Relaxed structures from a DFT study of interstitial H near the interface of amorphous SiO2 on amorphous InGaZnO4 (model 2)

They can include metastable forms and reference structures, such as a clean host or a free molecule. Learned potentials proposed many of the starting structures, and made any amorphous part.

A periodic cell (Ga40HIn40O300Si70Zn40, charge +1), relaxed in HSE06:
491
Lattice="11 11 0 -11 11 0 0 0 26.7144" pbc="T T T"
In -2.656 5.691 0.046
In -2.65 16.686 0.049
In 0.001 9.043 0.07
O -7.463 9.066 0.133
O 3.54 9.068 0.115
O -4.045 12.402 0.127
O 6.959 12.408 0.138
In 0.003 20.042 0.074
Zn -1.989 12.146 0.203
Zn 9.015 12.153 0.213
O -3.773 3.898 0.529
O -3.769 14.893 0.529
Zn -0.283 3.512 0.604
Zn -0.29 14.509 0.62
O -4.272 6.87 0.743
O 6.729 6.867 0.727
O -4.175 9.438 0.918
O 6.819 9.434 0.903
Zn -5.122 11.096 0.929
Zn 5.876 11.091 0.913
O -1.249 10.555 0.987
O 9.751 10.558 0.986
Ga -8.448 10.531 1.109
Ga 2.553 10.536 1.089
Zn 2.695 7.58 1.211
Zn 2.686 18.578 1.232
O -1.21 7.863 1.346
O -1.209 18.865 1.35
Zn 2.349 2.573 1.712
O 3.99 6.269 1.694
Zn 2.339 13.59 1.725
O 3.989 17.277 1.729
O -1.486 2.408 1.762
O 1.478 9.182 1.798
O -6.76 11.025 1.805
O 4.235 11.036 1.785
O -1.498 13.392 1.752
O 1.473 20.181 1.817
O 0.996 4.083 2.009
O 0.982 15.084 2.031
O -1.939 5.334 2.057
O 1.637 11.868 2.137
O -1.94 16.333 2.061
O -9.357 11.864 2.157
Zn -0.26 6.539 2.313
In -2.476 9.238 2.271
In 8.515 9.242 2.261
Zn -0.268 17.539 2.328
Zn -0.433 0.746 2.426
Zn -0.437 11.758 2.42
In -3.095 3.441 2.589
In -5.245 6.673 2.603
In 5.753 6.66 2.582
In -3.091 14.433 2.592
O 1.514 6.838 2.941
O -7.482 14.347 2.963
O 3.498 14.356 2.997
O 1.508 17.84 2.952
In 2.873 5.269 3.172
In 2.873 16.284 3.215
O 7.478 7.653 3.443
O -4.383 13.025 3.39
O 6.61 13.046 3.394
O -3.516 7.654 3.463
Ga -6.436 10.279 3.486
Ga 4.567 10.287 3.464
O -2.061 10.816 3.55
O 8.929 10.823 3.538
Ga 1.655 8.599 3.618
O -4.228 16.079 3.638
Ga 1.64 19.599 3.64
O -4.227 5.09 3.653
O -7.464 8.776 3.744
O 3.551 8.777 3.711
In 0.077 3.614 3.792
Ga -2.486 5.996 3.799
O -4.642 10.2 3.797
O 6.36 10.215 3.764
In 0.095 14.64 3.839
Ga -2.498 16.995 3.802
Zn -6.185 13.409 4.006
Zn 4.812 13.426 4.022
O 0.156 1.65 4.223
Zn 1.921 11.827 4.215
O 0.178 12.662 4.229
Zn -9.087 11.831 4.264
O -1.832 4.073 4.386
O 4.458 6.275 4.401
O -0.908 6.719 4.399
Ga -3.629 11.673 4.42
Ga 7.365 11.686 4.414
O -1.838 15.055 4.384
O 4.461 17.283 4.439
O -0.918 17.702 4.414
O -7.138 11.64 4.514
O 3.854 11.646 4.49
O 0.935 10.021 4.594
O 0.92 21.018 4.62
O 1.549 4.645 5.059
Zn -4.111 8.695 5.133
Zn 6.892 8.705 5.098
Zn -0.894 11.141 5.138
Zn 10.086 11.123 5.14
O 1.558 15.662 5.101
Ga -5.255 16.158 5.319
Ga 5.758 16.169 5.337
Ga 3.742 7.734 5.436
Ga -7.285 7.735 5.47
O 1.812 7.808 5.533
O 8.619 12.362 5.644
O -6.428 14.672 5.567
O 4.587 14.681 5.608
O 1.787 18.796 5.554
O -2.381 12.342 5.655
In 0.302 6.323 6.039
O -5.974 9.023 5.995
O 5.033 9.036 5.968
Ga 2.781 3.621 6.104
O 6.669 6.733 6.111
O 8.295 9.586 6.12
In 0.255 17.361 6.108
O -4.348 6.756 6.162
O -2.711 9.573 6.165
O 6.156 11.981 6.242
Ga 2.789 14.645 6.15
O -4.837 11.975 6.275
O -8.677 12.83 6.265
O 2.392 12.833 6.319
In -1.975 3.257 6.399
O -3.931 4.253 6.416
Ga 1.115 9.51 6.433
In -1.985 14.243 6.392
O -3.954 15.229 6.411
In -6.688 11.071 6.523
In 4.291 11.103 6.508
Ga 1.09 20.508 6.466
O 0.015 10.995 6.904
O 10.989 11.001 6.918
O 4.014 6.688 7.006
O -1.433 5.332 7.105
O -1.447 16.312 7.097
O 3.946 17.702 7.053
Zn 6.15 13.711 7.248
Ga -3.24 5.825 7.323
O -8.309 9.902 7.274
O 2.696 9.911 7.277
Zn -3.155 11.38 7.294
Zn 7.843 11.388 7.273
Zn -4.84 13.699 7.284
Ga -3.259 16.797 7.314
Ga 0.865 1.526 7.409
O -0.156 3.048 7.447
Ga 0.897 12.51 7.409
O -0.136 14.02 7.389
O -0.131 19.349 7.45
Zn -5.459 7.753 7.512
Zn 5.594 7.768 7.468
O -0.112 8.378 7.458
Ga -1.943 8.851 7.623
Ga -1.951 19.846 7.581
O 2.854 4.104 7.864
O 2.807 15.135 7.911
O 1.144 6.12 8.034
O -2.95 13.272 8.143
O 8.029 13.27 8.129
O 1.044 17.113 8.177
Ga 3.01 5.928 8.3
O -2.788 18.399 8.34
O -2.721 7.388 8.412
Ga 2.941 16.97 8.374
Zn -0.08 4.627 8.605
O -6.607 11.632 8.601
O 4.423 11.628 8.597
Zn -0.086 15.543 8.593
O -2.65 10.11 8.843
O 8.366 10.119 8.797
Zn -7.689 13.503 8.864
Zn 3.311 13.511 8.88
O -5.591 14.081 9.023
O 5.401 14.076 8.99
O -3.895 5.323 9.052
Ga 0.722 7.84 9.114
O -5.591 8.745 9.083
O 5.441 8.73 9.055
O 1.631 12.445 9.104
O -9.373 12.466 9.087
O -3.832 16.272 9.061
In -7.47 9.718 9.175
In 3.597 9.719 9.162
Ga 0.637 18.826 9.231
O 2.57 7.794 9.528
O 2.547 18.759 9.57
Ga -2.435 2.653 9.816
O 4.132 5.765 9.805
Ga -2.411 13.7 9.823
O 4.13 16.765 9.83
Ga -2.317 17.192 9.818
Ga -2.384 6.126 9.858
Ga -5.364 15.674 9.917
Ga 5.603 15.651 9.904
O -0.51 6.697 9.965
Zn 9.809 10.572 10.048
Zn -1.231 10.583 10.1
O -1.522 15.392 10.135
O 0.472 20.569 10.066
O -1.065 1.499 10.206
O -1.64 4.348 10.221
O 0.303 9.384 10.217
O -1.06 12.505 10.207
O -0.706 18.084 10.233
In -4.001 8.986 10.335
In 7.047 8.976 10.28
In -5.738 12.384 10.406
In 5.292 12.365 10.397
Ga 0.665 1.998 10.525
Ga 0.673 12.986 10.547
O -7.335 13.665 10.845
O 0.98 3.802 10.91
H -0.249 6.587 10.941
O 3.723 13.669 10.852
O 1.041 14.774 10.923
O 3.433 10.566 11.044
Ga 3.661 7.079 11.126
O -7.549 10.569 11.06
O 7.316 13.113 11.106
O -3.662 13.18 11.122
Ga 3.683 18.086 11.146
O -3.007 7.174 11.247
O -3.153 18.146 11.176
O 6.054 10.622 11.292
O -4.948 10.676 11.307
O 8.693 9.742 11.548
O -2.369 9.785 11.62
Ga 2.695 3.911 11.677
In -9.454 10.113 11.748
In 1.54 10.078 11.748
Ga 2.745 14.904 11.692
O -5.101 15.777 11.745
O 5.959 15.765 11.721
O -5.675 7.876 11.862
O 5.248 7.856 11.882
Zn -0.432 15.68 11.916
Zn -0.559 4.534 11.985
O 0.902 1.107 12.109
O 0.887 12.062 12.116
O 2.938 5.688 12.243
In -1.367 18.947 12.243
O 2.67 8.269 12.261
O 3.004 16.676 12.265
O 2.724 19.265 12.308
O -0.233 6.434 12.418
In -1.474 8.133 12.529
In 7.566 11.367 12.472
In -3.459 11.46 12.493
In 4.375 9.647 12.718
In -6.625 9.663 12.745
Zn -4.098 14.428 12.679
Zn 6.91 14.378 12.656
In -4.332 6.416 12.77
O -0.232 17.32 12.827
In -4.345 17.442 12.769
Zn 1.434 7.05 13.155
Zn 1.45 18.057 13.189
O 0.297 20.056 13.292
O 0.286 8.999 13.397
O 2.594 3.429 13.453
O -2.908 4.7 13.54
O 6.168 12.848 13.503
O -4.842 12.881 13.521
O 2.616 14.412 13.461
O -0.67 14.456 13.614
O -2.934 15.729 13.571
O -0.646 3.483 13.686
O -8.59 10.502 13.802
O 2.403 10.465 13.796
O -2.861 18.577 13.825
In 0.982 2.082 13.898
O -2.068 11.653 13.891
O 8.923 11.709 13.874
In 0.951 13.119 13.876
O -2.878 7.502 13.964
O 5.583 10.483 14.147
O -5.414 10.51 14.163
In 3.447 5.095 14.272
In 3.45 16.088 14.292
O -5.727 6.238 14.418
O 5.259 6.209 14.418
Si 1.125 9.858 14.536
Si 1.112 20.855 14.481
Si -1.854 4.082 14.631
Si -1.832 15.079 14.593
Si -5.413 12.011 14.773
Si 5.594 11.984 14.754
O 2.12 6.531 15.042
O -10.867 11.065 14.985
O 0.132 11.053 15.025
O 2.151 17.506 15.085
Si -1.503 10.949 15.187
Si 9.496 10.967 15.152
O -6.867 12.544 15.245
O 4.143 12.518 15.239
O 8.962 9.471 15.335
O -2.021 9.434 15.359
O -2.672 13.982 15.444
Si -2.848 19.09 15.357
O -2.701 3.019 15.497
Si -2.886 8.091 15.48
O -7.003 8.237 15.619
O 4.012 8.21 15.623
O 1.627 2.468 15.744
Si -5.735 7.24 15.727
Si 5.29 7.222 15.718
O 1.629 13.438 15.725
O -1.194 5.071 15.755
O 6.587 8.139 15.797
O 1.447 8.94 15.814
O -1.149 15.994 15.764
O 1.411 19.915 15.75
O -4.453 8.18 15.866
O 6.583 12.118 16.042
Si 2.506 7.759 16.059
O -4.428 12.15 16.061
Si 3.15 13.399 16.136
Si 2.493 18.77 16.058
O 3.852 3.999 16.166
Si -7.851 13.425 16.155
O 3.861 14.975 16.159
O -1.864 11.725 16.541
O 9.166 11.755 16.512
Si -3.032 12.835 16.513
Si 7.959 12.817 16.521
O -2.154 18.208 16.494
O -2.223 7.222 16.639
O -5.94 6.209 16.953
O 5.094 6.212 16.964
Si -1.626 5.815 17.137
Si -1.61 16.819 17.084
Si 4.649 4.738 17.437
Si 4.639 15.728 17.432
O 2.539 7.456 17.627
O 2.525 18.511 17.631
O 3.161 12.947 17.67
O -7.83 12.96 17.683
O -5.081 14.877 17.835
O 5.921 14.887 17.834
O -2.767 16.05 17.907
O -2.736 4.986 17.952
O -3.038 13.41 18.016
O 7.919 13.355 18.037
O -0.442 6.149 18.178
O -0.456 17.167 18.159
O 0.764 0.782 18.421
O 0.752 11.776 18.413
Si -3.624 3.78 18.538
Si -3.61 14.823 18.517
O 3.655 4.821 18.674
O 3.643 15.812 18.667
Si -8.968 12.766 18.806
Si 2.022 12.759 18.793
Si 2.576 7.896 19.186
Si 2.568 18.909 19.198
O 1.415 3.179 19.282
O -1.123 9.767 19.257
O 1.409 14.172 19.271
O -1.112 20.773 19.255
O -8.013 9.444 19.448
O 2.987 9.437 19.415
Si -0.134 11.039 19.567
Si 10.871 11.048 19.572
Si -0.138 6.536 19.732
Si -0.149 17.538 19.714
O 1.135 7.517 19.776
O 1.128 18.515 19.781
O 3.651 7.039 20.01
O -8.087 12.065 19.971
O 2.905 12.056 19.957
O 3.648 18.036 19.998
O -3.679 3.824 20.138
O -3.655 14.862 20.12
Si 3.804 5.452 20.167
Si 3.793 16.448 20.158
O -1.061 1.131 20.353
O -1.3 7.422 20.442
O -1.059 12.123 20.355
O -1.308 18.426 20.431
O 0.135 5.139 20.519
Si -8.427 10.59 20.525
Si 2.573 10.577 20.502
O 0.12 16.135 20.494
Si -1.696 8.985 20.604
O -10.023 10.507 20.635
O 0.977 10.486 20.619
Si -1.696 19.99 20.597
Si 1.271 3.988 20.675
Si 1.257 14.987 20.661
O 5.247 16.244 20.747
O -5.741 16.253 20.755
O 2.66 4.743 21.045
O -3.284 9.046 20.963
O 7.716 9.055 20.955
O 2.644 15.745 21.034
Si -4.504 15.447 21.371
Si 6.476 15.436 21.378
O 1 2.866 21.802
O -1.162 9.973 21.832
O 9.836 9.977 21.827
Si -1.589 11.582 21.796
Si 9.41 11.587 21.793
O 0.988 13.87 21.793
O 3.223 10.433 21.941
O -3.208 11.528 21.901
O 7.792 11.536 21.899
O -7.782 10.449 21.968
O -3.641 5.458 22.224
Si -3.733 10.003 22.225
Si 7.27 10.008 22.22
O -5.121 14.246 22.249
O -3.628 16.466 22.225
O -5.322 9.871 22.312
O 5.682 9.875 22.308
O 5.852 14.246 22.261
O -0.949 1.513 22.941
O -0.95 12.513 22.942
Si -6.576 10.597 23.006
Si 4.418 10.59 22.992
Si 0.466 2.265 23.191
Si 0.465 13.269 23.187
O -1.378 4.984 23.398
O -2.189 7.388 23.366
O -6.125 12.1 23.359
O 4.853 12.095 23.358
O -1.368 15.988 23.403
O -2.174 18.395 23.363
Si -2.742 5.864 23.499
Si -2.73 16.872 23.5
Si -5.692 13.623 23.603
Si 5.289 13.615 23.612
O -3.136 9.716 23.713
O 7.869 9.72 23.707
O -9.613 12.22 24.035
O 1.389 12.226 24.031
O 0.466 3.481 24.236
O -7.044 14.356 24.171
O 3.943 14.354 24.183
O 0.473 14.483 24.234
O 0.941 6.003 24.286
O 3.918 9.892 24.345
O 0.947 17.005 24.296
Si -2.12 8.641 24.388
O -7.071 9.905 24.365
Si -2.112 19.649 24.384
Si -0.225 4.897 24.498
Si -0.218 15.898 24.504
O -4.545 13.798 24.745
O 3.226 7.344 24.792
O 6.439 13.785 24.751
O 3.226 18.355 24.801
O -3.473 5.605 24.884
O -0.687 9.141 24.852
O -3.462 16.614 24.885
O -0.68 20.151 24.854
Si 2.065 6.376 25.386
Si 4.019 8.649 25.354
Si -6.982 8.656 25.37
Si 2.069 17.383 25.396
O -5.405 8.304 25.474
O 5.597 8.301 25.456
Si 1.212 1.276 25.659
Si 3.467 3.524 25.698
Si 1.207 12.282 25.654
Si 3.461 14.528 25.711
O -2.826 8.142 25.791
O -2.82 19.151 25.785
O 2.773 4.965 25.899
O 2.779 15.974 25.913
O -0.786 4.913 26.039
O -0.779 15.908 26.045
O -0.207 1.834 26.194
O 2.379 2.379 26.246
O -0.213 12.836 26.189
O -9.454 10.824 26.272
O 1.543 10.826 26.258
O 2.369 13.386 26.254
Si -4.647 13.864 26.362
Si 6.348 13.864 26.369
Si 6.761 8.213 26.539
O 1.323 7.149 26.592
Si -4.24 8.216 26.555
O 1.324 18.154 26.601
O -6.245 14.163 26.654
O 4.751 14.163 26.665

A periodic cell (Ga40HIn40O300Si70Zn40, charge -1), relaxed in HSE06:
491
Lattice="11 11 0 -11 11 0 0 0 26.7144" pbc="T T T"
In -2.659 16.676 0.043
In -2.664 5.654 0.055
O -7.447 9.038 0.097
In 0.002 9.028 0.087
O 3.536 9.071 0.13
O -4.04 12.388 0.12
O 6.93 12.38 0.102
In 0.016 20.038 0.066
Zn -1.99 12.127 0.209
Zn 9.002 12.133 0.158
O -3.801 3.881 0.539
O -3.766 14.881 0.52
Zn -0.307 14.497 0.615
Zn -0.293 3.504 0.72
O -4.274 6.861 0.725
O 6.726 6.86 0.726
O -4.158 9.427 0.909
O 6.822 9.428 0.913
Zn 5.875 11.087 0.949
Ga -8.418 10.504 1.046
O -1.244 10.544 0.991
O 9.745 10.541 0.955
Zn -5.097 11.088 0.956
Ga 2.545 10.545 1.113
Zn 2.687 7.588 1.248
Zn 2.704 18.554 1.212
O -1.195 18.855 1.342
O -1.194 7.849 1.362
O -1.565 2.35 1.694
O 3.989 6.276 1.71
O -1.512 13.381 1.742
Zn 2.319 13.591 1.734
O 4.004 17.258 1.716
Zn 2.319 2.6 1.77
O 1.468 9.196 1.811
O -6.749 10.982 1.788
O 4.231 11.032 1.812
O 1.497 20.165 1.785
O -1.957 5.325 2.039
O -9.345 11.847 2.043
O 0.96 15.079 2.017
O -1.942 16.324 2.044
O 0.938 4.033 2.182
O 1.634 11.872 2.16
Zn -0.254 6.49 2.325
In -2.465 9.218 2.284
In 8.532 9.233 2.259
Zn -0.261 17.508 2.303
Zn -0.474 0.772 2.375
Zn -0.441 11.752 2.437
In -3.076 3.422 2.611
In -5.232 6.659 2.597
In 5.752 6.67 2.59
In -3.096 14.426 2.595
O 1.521 6.858 2.932
O -7.413 14.375 2.916
O 1.519 17.812 2.915
O 3.502 14.353 2.977
In 2.871 5.276 3.206
In 2.898 16.28 3.227
O 7.489 7.654 3.439
O -4.395 13.024 3.388
O 6.602 13.034 3.404
O -3.517 7.644 3.454
Ga -6.435 10.257 3.485
Ga 4.554 10.293 3.498
O -2.068 10.821 3.542
O 8.912 10.829 3.52
Ga 1.632 8.609 3.639
O -4.22 16.087 3.633
Ga 1.645 19.552 3.611
O -4.227 5.079 3.657
O -7.466 8.757 3.721
O 3.53 8.788 3.732
Ga -2.48 5.969 3.799
O -4.641 10.201 3.769
O 6.348 10.215 3.793
In 0.097 14.648 3.842
Ga -2.486 16.994 3.79
Zn -9.086 11.671 4.046
Zn -6.197 13.415 4.018
Zn 4.807 13.43 4.031
O 0.208 1.549 4.13
In 0.185 3.571 4.136
O 0.151 12.669 4.225
O -1.821 4.06 4.346
Zn 1.912 11.853 4.282
O 4.484 6.305 4.414
O -0.912 6.74 4.366
Ga -3.642 11.669 4.421
Ga 7.363 11.683 4.434
O -1.843 15.06 4.372
O 4.463 17.292 4.427
O -0.898 17.689 4.388
O -7.185 11.634 4.46
O 3.863 11.652 4.532
O 0.916 10.04 4.612
O 0.911 20.96 4.575
O 1.743 4.707 5.049
Zn -4.133 8.69 5.123
Zn 6.901 8.704 5.11
Zn -0.918 11.139 5.149
Zn 10.077 11.117 5.114
O 1.551 15.676 5.086
Ga -5.227 16.192 5.319
Ga 5.748 16.174 5.344
Ga -7.277 7.744 5.47
Ga 3.724 7.744 5.452
O 1.79 7.831 5.544
O 1.793 18.776 5.541
O 8.624 12.371 5.649
O -6.374 14.698 5.616
O 4.554 14.703 5.574
O -2.401 12.357 5.65
O 5.033 9.038 5.979
O -5.993 9.055 5.973
In 0.168 6.501 6.119
O -4.359 6.763 6.143
O 6.668 6.761 6.129
O -2.728 9.595 6.119
O 8.33 9.582 6.09
Ga 2.777 14.66 6.146
In 0.25 17.362 6.112
Ga 2.855 3.683 6.174
O -4.876 11.996 6.248
O 6.183 11.998 6.302
O 2.335 12.859 6.269
In -1.998 3.305 6.398
O -3.966 4.257 6.425
O -8.4 12.849 6.45
In -1.992 14.259 6.39
O -3.929 15.26 6.4
Ga 1.096 20.485 6.439
Ga 1.097 9.538 6.465
In 4.334 11.087 6.544
In -6.768 11.166 6.526
O 0.102 3.077 6.585
O -10.969 11.011 6.855
O 0.001 11.024 6.913
O -1.468 5.357 6.99
O 3.988 6.695 7.021
O 3.955 17.708 7.044
O -1.446 16.337 7.09
Ga 0.926 1.54 7.25
Zn -4.864 13.736 7.25
Ga -3.242 5.853 7.335
O -8.322 9.903 7.268
O 2.699 9.916 7.274
Zn -3.193 11.411 7.286
Zn 7.891 11.443 7.31
Zn 6.199 13.723 7.323
Ga -3.253 16.819 7.325
O -0.166 8.39 7.427
Ga 0.881 12.541 7.409
O -0.152 14.05 7.387
O -0.137 19.357 7.435
Zn -5.449 7.776 7.492
Zn 5.575 7.775 7.489
Ga -1.993 8.869 7.596
Ga -1.96 19.86 7.581
O 2.639 4.2 7.946
O 2.801 15.151 7.902
O 1.065 6.209 8.075
O -2.979 13.302 8.13
Zn 0.469 4.333 8.23
O 8.14 13.356 8.168
O 1.042 17.121 8.168
Ga 2.954 6.088 8.377
O -2.78 7.423 8.389
Ga 2.949 16.988 8.375
O -2.793 18.417 8.353
O -6.638 11.631 8.626
O 4.402 11.633 8.615
Zn -0.079 15.558 8.613
O 8.367 10.149 8.776
O -2.655 10.162 8.794
Zn -7.74 13.502 8.873
Zn 3.325 13.543 8.886
O 1.459 1.647 9.016
O -3.843 5.299 9.043
O -5.663 14.112 8.965
O 5.388 14.102 9.018
H -0.524 3.529 9.131
O -5.587 8.745 9.071
O 5.407 8.757 9.061
O 1.635 12.495 9.084
O -3.832 16.277 9.06
Ga 0.591 7.809 9.233
In -7.455 9.697 9.17
In 3.53 9.719 9.181
Ga 0.633 18.846 9.226
O 2.541 18.755 9.539
O 2.527 7.75 9.554
O 4.158 5.807 9.806
Ga -2.415 13.712 9.808
O 4.137 16.772 9.828
Ga -2.317 17.203 9.827
Ga -2.405 2.8 9.904
Ga -2.338 6.125 9.93
Ga -5.377 15.675 9.904
Ga 5.646 15.687 9.929
O 0.454 9.563 10.048
Zn -1.194 10.599 10.037
O 0.464 20.596 10.034
Zn 9.794 10.593 10.05
O -1.529 15.405 10.133
O -1.053 12.533 10.179
O -0.701 18.094 10.235
O -0.714 7.044 10.26
In -3.963 8.987 10.283
In 6.995 8.975 10.325
O -1.184 1.494 10.396
In -5.74 12.373 10.401
In 5.271 12.367 10.426
Ga 0.537 2.114 10.527
Ga 0.679 13.006 10.539
O -2.014 4.434 10.753
O -7.317 13.665 10.836
O 3.674 13.638 10.863
O 1.031 14.801 10.909
O -7.544 10.564 11.05
O 3.432 10.558 11.058
O 7.245 13.126 11.085
O -3.669 13.168 11.092
O 0.992 3.793 11.164
Ga 3.672 7.068 11.17
O -3.179 7.2 11.206
O -3.154 18.143 11.187
Ga 3.661 18.082 11.153
O 6.047 10.628 11.333
O -4.924 10.656 11.276
O 8.674 9.734 11.53
O -2.29 9.768 11.533
In 1.526 10.098 11.746
In -9.47 10.154 11.727
Ga 2.736 14.907 11.692
O -5.079 15.764 11.732
Ga 2.731 3.865 11.758
O 5.887 15.773 11.764
O -5.764 7.864 11.914
O 5.267 7.868 11.892
Zn -0.437 15.68 11.924
Zn -0.548 4.692 12.04
O 0.931 1.137 12.074
O 0.895 12.097 12.111
O 3.002 5.66 12.279
In -1.38 7.97 12.265
O 2.674 8.253 12.293
O 2.961 16.68 12.259
In -1.376 18.963 12.253
O 2.642 19.268 12.26
In -3.412 11.402 12.444
In 7.618 11.437 12.412
Zn 6.947 14.416 12.647
In -6.657 9.641 12.745
In 4.37 9.661 12.743
Zn -4.097 14.399 12.667
In -4.339 6.431 12.791
O -0.267 17.318 12.844
In -4.337 17.428 12.775
O -0.269 6.359 12.913
Zn 1.44 7.033 13.188
Zn 1.425 18.052 13.169
O 0.276 9.096 13.299
O 0.263 20.081 13.281
O 2.71 3.382 13.532
O -4.819 12.842 13.497
O 6.216 12.845 13.52
O 2.614 14.421 13.465
O -0.669 14.44 13.62
O -2.934 15.711 13.569
O -0.711 3.434 13.718
O -2.994 4.721 13.686
O -8.591 10.481 13.789
O 2.417 10.5 13.799
O -2.867 18.576 13.844
In 0.952 2.143 13.859
O -2.873 7.592 13.861
O -2.094 11.625 13.903
O 8.902 11.657 13.902
In 0.968 13.107 13.891
O -5.43 10.48 14.15
O 5.539 10.48 14.194
In 3.486 5.102 14.297
In 3.463 16.099 14.273
O -5.742 6.24 14.437
O 5.291 6.231 14.436
Si 1.119 9.864 14.484
Si 1.099 20.86 14.468
Si -1.832 15.064 14.592
Si -1.873 4.063 14.675
Si -5.398 11.979 14.749
Si 5.612 11.988 14.76
O -10.866 11.064 14.999
O 0.144 11.065 15.018
O 2.177 6.506 15.097
O 2.155 17.51 15.071
Si -1.491 10.926 15.185
Si 9.501 10.945 15.177
O 4.169 12.572 15.232
O -6.84 12.521 15.251
Si -2.86 8.078 15.399
O -1.98 9.418 15.427
O 9.006 9.434 15.384
Si -2.843 19.08 15.378
O -2.684 13.985 15.455
O -2.713 2.992 15.552
O -7 8.248 15.634
O 4.027 8.235 15.646
O 1.625 2.426 15.727
Si 5.3 7.241 15.735
Si -5.722 7.258 15.728
O 1.434 8.916 15.747
O 1.644 13.459 15.74
O 1.405 19.911 15.734
O -1.15 4.985 15.821
O -4.431 8.184 15.821
O 6.598 8.154 15.838
O -1.139 15.974 15.767
O -4.409 12.111 16.04
Si 2.492 18.773 16.041
Si 2.517 7.773 16.059
O 6.573 12.089 16.076
Si -7.849 13.407 16.121
Si 3.17 13.429 16.136
O 3.867 3.981 16.17
O 3.864 15.01 16.171
O -1.833 11.735 16.533
O 9.157 11.72 16.544
Si -3.027 12.811 16.5
O -2.176 18.167 16.511
O -2.253 7.151 16.556
Si 7.951 12.786 16.552
O -5.921 6.244 16.977
O 5.085 6.212 16.969
Si -1.616 5.8 17.134
Si -1.602 16.791 17.088
Si 4.648 4.732 17.433
Si 4.666 15.755 17.429
O 2.531 7.515 17.638
O 2.507 18.503 17.618
O -7.836 12.958 17.663
O 3.187 12.963 17.671
O -5.078 14.884 17.846
O 5.95 14.908 17.812
O -2.734 16.006 17.931
O -2.692 4.977 18.012
O -3.062 13.371 18.014
O 7.908 13.329 18.074
O -0.443 6.209 18.172
O -0.447 17.158 18.16
O 0.756 0.785 18.414
O 0.775 11.792 18.413
Si -3.61 3.773 18.544
Si -3.608 14.791 18.517
O 3.649 4.819 18.67
O 3.686 15.815 18.683
Si -8.972 12.772 18.782
Si 2.048 12.775 18.788
Si 2.585 7.913 19.2
Si 2.563 18.913 19.178
O 1.411 3.182 19.271
O -1.099 9.779 19.255
O 1.43 14.185 19.273
O -1.113 20.773 19.257
O 3.003 9.449 19.449
O -8.024 9.451 19.421
Si -0.119 11.059 19.562
Si 10.868 11.051 19.565
Si -0.131 6.553 19.727
Si -0.145 17.538 19.711
O 1.15 7.523 19.804
O 1.129 18.519 19.78
O 3.665 7.041 20.005
O -8.093 12.073 19.953
O 2.924 12.073 19.96
O 3.648 18.054 19.987
O -3.708 3.814 20.145
O -3.66 14.829 20.123
Si 3.803 5.451 20.159
Si 3.81 16.469 20.164
O -1.055 12.138 20.345
O -1.066 1.129 20.352
O -1.306 18.424 20.43
O 0.131 5.145 20.501
O -1.286 7.438 20.454
Si -8.428 10.597 20.503
Si 2.583 10.6 20.515
O 0.13 16.139 20.5
Si -1.678 9.001 20.599
O -10.023 10.512 20.63
O 0.987 10.519 20.627
Si -1.693 19.989 20.597
Si 1.265 3.992 20.663
Si 1.275 14.998 20.663
O -5.744 16.239 20.751
O 5.254 16.29 20.79
O 2.653 4.749 21.037
O -3.268 9.062 20.954
O 7.718 9.052 20.957
O 2.656 15.765 21.036
Si -4.51 15.427 21.364
Si 6.474 15.443 21.387
O 0.991 2.873 21.792
O -1.15 9.99 21.828
O 9.837 9.976 21.828
Si -1.581 11.597 21.788
Si 9.41 11.586 21.793
O 1.01 13.877 21.794
O -7.765 10.449 21.937
O -3.198 11.54 21.903
O 7.792 11.532 21.903
O 3.224 10.46 21.96
O -3.615 5.439 22.233
Si -3.715 10.01 22.222
Si 7.271 10.005 22.224
O -5.131 14.232 22.247
O -3.629 16.446 22.217
O -5.304 9.879 22.301
O 5.681 9.871 22.314
O 5.833 14.254 22.262
O -0.95 1.517 22.938
O -0.942 12.53 22.931
Si -6.57 10.59 22.988
Si 4.423 10.591 23.007
Si 0.471 2.265 23.186
Si 0.478 13.273 23.184
O -1.365 4.974 23.435
O -2.174 7.383 23.365
O -6.134 12.092 23.364
O 4.872 12.09 23.374
O -1.367 15.984 23.395
O -2.192 18.385 23.356
Si -2.725 5.859 23.511
Si -2.735 16.859 23.494
Si -5.696 13.615 23.606
Si 5.284 13.62 23.617
O -3.114 9.714 23.706
O 7.871 9.714 23.709
O -9.612 12.214 24.021
O 1.388 12.221 24.029
O 0.485 3.473 24.236
O 3.926 14.34 24.179
O -7.041 14.357 24.173
O 0.481 14.485 24.231
O 0.943 5.991 24.32
O -7.069 9.873 24.329
O 0.95 17.002 24.278
Si -2.101 8.637 24.388
O 3.916 9.887 24.353
Si -2.117 19.634 24.383
Si -0.215 4.876 24.538
Si -0.216 15.897 24.499
O -4.541 13.783 24.738
O 6.434 13.81 24.75
O 3.226 7.341 24.808
O 3.25 18.325 24.773
O -0.681 20.123 24.844
O -3.468 5.61 24.89
O -0.667 9.134 24.855
O -3.467 16.599 24.876
Si -6.96 8.63 25.339
Si 2.073 6.368 25.412
O -5.38 8.299 25.448
Si 4.014 8.649 25.373
Si 2.077 17.374 25.375
O 5.593 8.304 25.466
Si 1.215 1.272 25.652
Si 3.469 3.511 25.705
Si 1.199 12.274 25.655
Si 3.448 14.515 25.709
O -2.808 8.144 25.787
O -2.828 19.139 25.782
O 2.786 4.957 25.917
O 2.774 15.965 25.904
O -0.781 15.909 26.036
O -0.773 4.873 26.076
O -0.194 1.831 26.201
O -9.443 10.799 26.219
O -0.227 12.827 26.172
O -8.617 13.369 26.235
O 1.546 10.828 26.267
O 2.35 13.384 26.252
Si -4.643 13.848 26.358
Si 6.332 13.85 26.371
Si -4.225 8.209 26.545
Si 6.759 8.21 26.548
O 1.331 7.141 26.613
O -6.237 14.146 26.647
O 1.339 18.153 26.575
O 4.733 14.142 26.66
